Relaxed structures from a DFT study of the Al-terminated θ-CuAl2(110) / 7 atomic planes of Ti-terminated rock-salt TiN(111) / Al-terminated θ-CuAl2(110) junction

They can include metastable forms and reference structures, such as a clean host or a free molecule. Learned potentials proposed many of the starting structures, and made any amorphous part.

One of the parted halves (Al68Cu41N57Ti76, net moment 11.5 μB), relaxed in r2SCAN with the first 49 atoms held:
242
Lattice="12.8327 0 0 -6.3203 11.2337 0 0 0 44" pbc="T T F"
Al 1.285 0.929 6.5
Al 9.548 2.534 6.5
Al 4.979 4.138 6.5
Al 0.409 5.743 6.5
Al 8.672 7.348 6.5
Al 4.103 8.953 6.5
Al -0.466 10.558 6.5
Cu 9.986 0.126 7.26
Cu 7.701 0.929 7.26
Cu 5.416 1.731 7.26
Cu 3.132 2.534 7.26
Cu 0.847 3.336 7.26
Cu -1.438 4.138 7.26
Cu 9.11 4.941 7.26
Cu 6.825 5.743 7.26
Cu 4.541 6.546 7.26
Cu 2.256 7.348 7.26
Cu -0.029 8.151 7.26
Cu -2.313 8.953 7.26
Cu -4.598 9.755 7.26
Cu 5.95 10.558 7.26
Al 3.569 0.126 8.019
Al 11.833 1.731 8.019
Al 7.263 3.336 8.019
Al 2.694 4.941 8.019
Al -1.876 6.546 8.019
Al 6.388 8.151 8.019
Al 1.818 9.755 8.019
Al 6.303 0.602 9.372
Al 9.099 1.255 9.372
Al 1.734 2.207 9.372
Al 4.529 2.86 9.372
Al 9.997 3.812 9.372
Al -0.04 4.465 9.372
Al 5.428 5.417 9.372
Al 8.223 6.07 9.372
Al 0.858 7.022 9.372
Al 3.654 7.675 9.372
Al -3.711 8.627 9.372
Al -0.915 9.279 9.372
Al 4.552 10.231 9.372
Al -5.485 10.884 9.372
Al 3.569 0.126 10.725
Al 11.833 1.731 10.725
Al 7.263 3.336 10.725
Al 2.694 4.941 10.725
Al -1.876 6.546 10.725
Al 6.388 8.151 10.725
Al 1.818 9.755 10.725
Cu 9.091 4.937 11.446
Cu 4.556 6.535 11.435
Cu 2.264 7.357 11.438
Cu -0.038 8.182 11.443
Cu 9.982 0.127 11.497
Cu 7.671 0.914 11.486
Cu 5.407 1.737 11.511
Cu 3.154 2.559 11.493
Cu 0.844 3.32 11.486
Cu -1.457 4.123 11.467
Cu 6.821 5.744 11.465
Cu -2.309 8.953 11.474
Cu -4.577 9.761 11.453
Cu 5.958 10.56 11.481
Al 0.416 5.756 12.112
Al 1.318 0.923 12.202
Al 9.509 2.538 12.209
Al 8.674 7.348 12.211
Al 4.095 8.945 12.272
Al 4.977 4.148 12.393
Al -0.469 10.559 12.366
Al 3.211 6.325 13.477
Al 5.929 6.932 13.505
Al -1.393 7.758 13.525
Al 1.336 8.354 13.495
Al 11.385 0.328 13.598
Al 6.759 1.995 13.647
Al -0.604 3.031 13.56
Al 2.191 3.686 13.58
Al 7.56 4.608 13.561
Al -2.501 5.143 13.559
Al 7.007 9.539 13.568
Al -3.039 10.097 13.579
Al 2.276 11.064 13.572
Al 4.029 1.543 13.682
Al 0.193 5.545 14.73
Al 1.544 0.895 14.927
Al 9.268 2.609 14.942
Al -4.141 7.387 14.89
Al 4.112 9.098 15.017
Al 5.058 4.088 15.307
Al -0.744 10.734 15.261
Cu 7.709 0.929 15.715
Cu 8.814 4.925 15.67
Cu 6.662 5.779 15.655
Cu 4.447 6.812 15.653
Cu 0.133 7.747 15.675
Cu -2.127 8.885 15.693
Cu -4.294 9.842 15.692
Cu 9.979 0.138 15.773
Cu 5.379 1.777 15.831
Cu 3.025 2.666 15.762
Cu 0.757 3.399 15.768
Cu -1.666 4.067 15.769
Al 2.632 5.272 15.789
Al 6.491 8.214 15.841
Al 1.615 9.625 15.757
Cu 6.129 10.571 15.764
Al 11.845 1.703 15.877
Al -1.998 6.447 15.867
Ti 1.463 1.384 17.815
Ti 9.359 1.984 17.838
Ti 6.954 3.74 17.788
Ti 2.262 7.312 17.825
Ti -2.461 10.847 17.816
Ti 4.597 5.502 17.889
Ti -0.407 6.081 17.896
Ti 7.331 6.708 17.948
Ti 4.946 8.494 17.936
Ti -0.104 9.082 17.901
Ti 6.563 0.77 17.952
Ti 4.259 2.579 17.973
Ti 1.894 4.291 18.041
Ti 9.728 4.937 17.99
Ti -2.829 7.892 17.955
Ti -5.212 9.631 17.998
Ti 2.626 10.291 18.016
Ti 11.616 0.209 18.057
Ti -0.793 3.158 18.067
N 3.204 1.181 19.027
N 8.644 3.549 19.033
N 6.31 5.311 19.042
N -0.787 10.641 19.049
N 0.5 0.003 19.098
N 8.277 0.621 19.08
N 10.982 1.786 19.15
N 5.951 2.375 19.064
N 0.884 2.925 19.138
N 3.593 4.141 19.104
N -1.454 4.748 19.135
N 1.26 5.927 19.069
N 9.016 6.498 19.092
N 3.937 7.083 19.056
N -1.113 7.682 19.058
N 6.627 8.264 19.136
N 1.589 8.867 19.077
N -3.477 9.478 19.065
N 4.299 10.046 19.125
Ti 9.951 0.406 20.326
Ti 4.91 0.972 20.272
Ti -0.133 1.577 20.335
Ti 7.629 2.184 20.256
Ti 2.567 2.74 20.302
Ti 10.327 3.347 20.317
Ti 5.287 3.95 20.277
Ti 0.217 4.543 20.333
Ti 7.986 5.119 20.27
Ti 2.929 5.724 20.29
Ti -2.127 6.316 20.312
Ti 5.631 6.895 20.281
Ti 0.587 7.495 20.265
Ti -4.491 8.073 20.311
Ti 3.279 8.665 20.292
Ti -1.78 9.283 20.267
Ti 5.983 9.845 20.334
Ti 0.916 10.447 20.3
Ti -4.12 11.046 20.264
N 6.593 0.796 21.544
N 4.258 2.562 21.55
N 6.965 3.748 21.543
N -0.091 9.068 21.543
N -2.435 10.843 21.541
N 11.652 0.196 21.583
N 1.544 1.376 21.566
N 9.302 1.982 21.563
N -0.812 3.16 21.583
N 1.911 4.337 21.568
N 9.669 4.935 21.564
N 4.615 5.516 21.552
N -0.442 6.121 21.561
N 7.32 6.697 21.552
N 2.256 7.294 21.554
N -2.8 7.894 21.555
N 4.965 8.466 21.564
N -5.144 9.662 21.563
N 2.615 10.248 21.562
Ti 0.515 0.001 22.831
Ti 8.278 0.598 22.817
Ti 3.225 1.183 22.811
Ti 10.996 1.777 22.836
Ti 5.936 2.367 22.805
Ti 0.88 2.96 22.835
Ti 8.645 3.553 22.817
Ti 3.591 4.141 22.82
Ti -1.474 4.735 22.834
Ti 6.3 5.323 22.81
Ti 1.24 5.919 22.823
Ti 9.009 6.506 22.823
Ti 3.949 7.096 22.816
Ti -1.109 7.694 22.811
Ti 6.659 8.278 22.825
Ti 1.599 8.872 22.817
Ti -3.46 9.464 22.815
Ti 4.307 10.053 22.835
Ti -0.751 10.647 22.813
N 9.97 0.398 24.04
N 4.916 0.991 24.028
N -0.145 1.58 24.046
N 7.625 2.174 24.031
N 2.571 2.761 24.037
N 10.335 3.358 24.044
N 5.281 3.945 24.027
N 0.219 4.539 24.044
N 7.988 5.129 24.035
N 2.93 5.719 24.035
N -2.132 6.316 24.035
N 5.639 6.899 24.035
N 0.579 7.495 24.034
N -4.481 8.087 24.035
N 3.287 8.672 24.037
N -1.769 9.269 24.029
N 6.002 9.857 24.041
N 0.94 10.45 24.03
N -4.115 11.041 24.035
Ti 11.662 0.201 25.178
Ti 6.603 0.794 25.166
Ti 1.547 1.384 25.177
Ti 9.312 1.976 25.175
Ti 4.259 2.567 25.165
Ti -0.805 3.16 25.18
Ti 6.965 3.75 25.166
Ti 1.91 4.342 25.174
Ti 9.678 4.937 25.174
Ti 4.62 5.521 25.168
Ti -0.443 6.119 25.174
Ti 7.329 6.707 25.17
Ti 2.268 7.297 25.172
Ti -2.79 7.891 25.167
Ti 4.979 8.478 25.175
Ti -0.081 9.074 25.167
Ti -5.14 9.661 25.173
Ti 2.627 10.254 25.172
Ti -2.425 10.846 25.167

One of the parted halves (Al70Cu42), relaxed in r2SCAN with the first 49 atoms held:
112
Lattice="12.8327 0 0 -6.3203 11.2337 0 0 0 44" pbc="T T F"
Al 1.866 0.862 32.389
Al 10.129 2.467 32.389
Al 5.56 4.071 32.389
Al 0.99 5.676 32.389
Al -3.579 7.281 32.389
Al 4.684 8.886 32.389
Al 0.115 10.491 32.389
Al 11.965 0.386 33.742
Al 4.6 1.338 33.742
Al 7.395 1.991 33.742
Al 0.03 2.943 33.742
Al 2.826 3.595 33.742
Al 8.293 4.547 33.742
Al -1.743 5.2 33.742
Al 3.724 6.152 33.742
Al 6.52 6.805 33.742
Al -0.845 7.757 33.742
Al 1.951 8.41 33.742
Al 7.418 9.362 33.742
Al -2.619 10.015 33.742
Al 2.849 10.967 33.742
Al 1.866 0.862 35.095
Al 10.129 2.467 35.095
Al 5.56 4.071 35.095
Al 0.99 5.676 35.095
Al -3.579 7.281 35.095
Al 4.684 8.886 35.095
Al 0.115 10.491 35.095
Cu 10.567 0.059 35.854
Cu 8.282 0.862 35.854
Cu 5.997 1.664 35.854
Cu 3.713 2.467 35.854
Cu 1.428 3.269 35.854
Cu -0.857 4.071 35.854
Cu 9.691 4.874 35.854
Cu 7.407 5.676 35.854
Cu 5.122 6.479 35.854
Cu 2.837 7.281 35.854
Cu 0.553 8.083 35.854
Cu -1.732 8.886 35.854
Cu -4.017 9.688 35.854
Cu 6.531 10.491 35.854
Al 4.151 0.059 36.614
Al -0.419 1.664 36.614
Al 7.844 3.269 36.614
Al 3.275 4.874 36.614
Al -1.294 6.479 36.614
Al 6.969 8.083 36.614
Al 2.4 9.688 36.614
Al 1.866 0.863 27.017
Al 10.129 2.467 27.017
Al 5.56 4.071 27.017
Al 0.99 5.676 27.019
Al -3.579 7.281 27.016
Al 4.684 8.886 27.017
Al 0.115 10.491 27.018
Cu 10.567 0.06 27.472
Cu 8.283 0.862 27.473
Cu 5.998 1.665 27.473
Cu 3.713 2.467 27.473
Cu 1.428 3.269 27.473
Cu -0.857 4.071 27.473
Cu 9.691 4.874 27.472
Cu 7.407 5.676 27.473
Cu 5.122 6.479 27.472
Cu 2.838 7.281 27.472
Cu 0.553 8.083 27.472
Cu -1.732 8.886 27.472
Cu -4.017 9.689 27.471
Cu 6.531 10.492 27.472
Al 4.151 0.059 28.128
Al -0.42 1.665 28.129
Al 7.845 3.269 28.13
Al 3.276 4.873 28.129
Al -1.295 6.479 28.128
Al 6.969 8.084 28.128
Al 2.4 9.688 28.128
Al 6.889 0.554 29.567
Al 9.675 1.167 29.567
Al 2.32 2.16 29.567
Al 5.105 2.772 29.567
Al 10.583 3.766 29.567
Al 0.537 4.379 29.567
Al 6.014 5.37 29.567
Al 8.8 5.984 29.567
Al 1.445 6.975 29.567
Al 4.231 7.587 29.566
Al -3.125 8.581 29.566
Al -0.339 9.192 29.567
Al 5.138 10.184 29.567
Al -4.909 10.796 29.567
Al 4.15 0.06 30.875
Al -0.42 1.665 30.875
Al 7.845 3.269 30.875
Al 3.276 4.873 30.875
Al -1.295 6.479 30.875
Al 6.969 8.083 30.875
Al 2.4 9.688 30.875
Cu 10.567 0.059 31.654
Cu 8.282 0.862 31.652
Cu 5.997 1.664 31.654
Cu 3.713 2.467 31.652
Cu 1.428 3.269 31.654
Cu -0.857 4.072 31.652
Cu 9.691 4.874 31.654
Cu 7.407 5.676 31.652
Cu 5.122 6.479 31.654
Cu 2.838 7.281 31.652
Cu 0.553 8.084 31.654
Cu -1.732 8.886 31.652
Cu -4.017 9.688 31.654
Cu 6.531 10.491 31.652
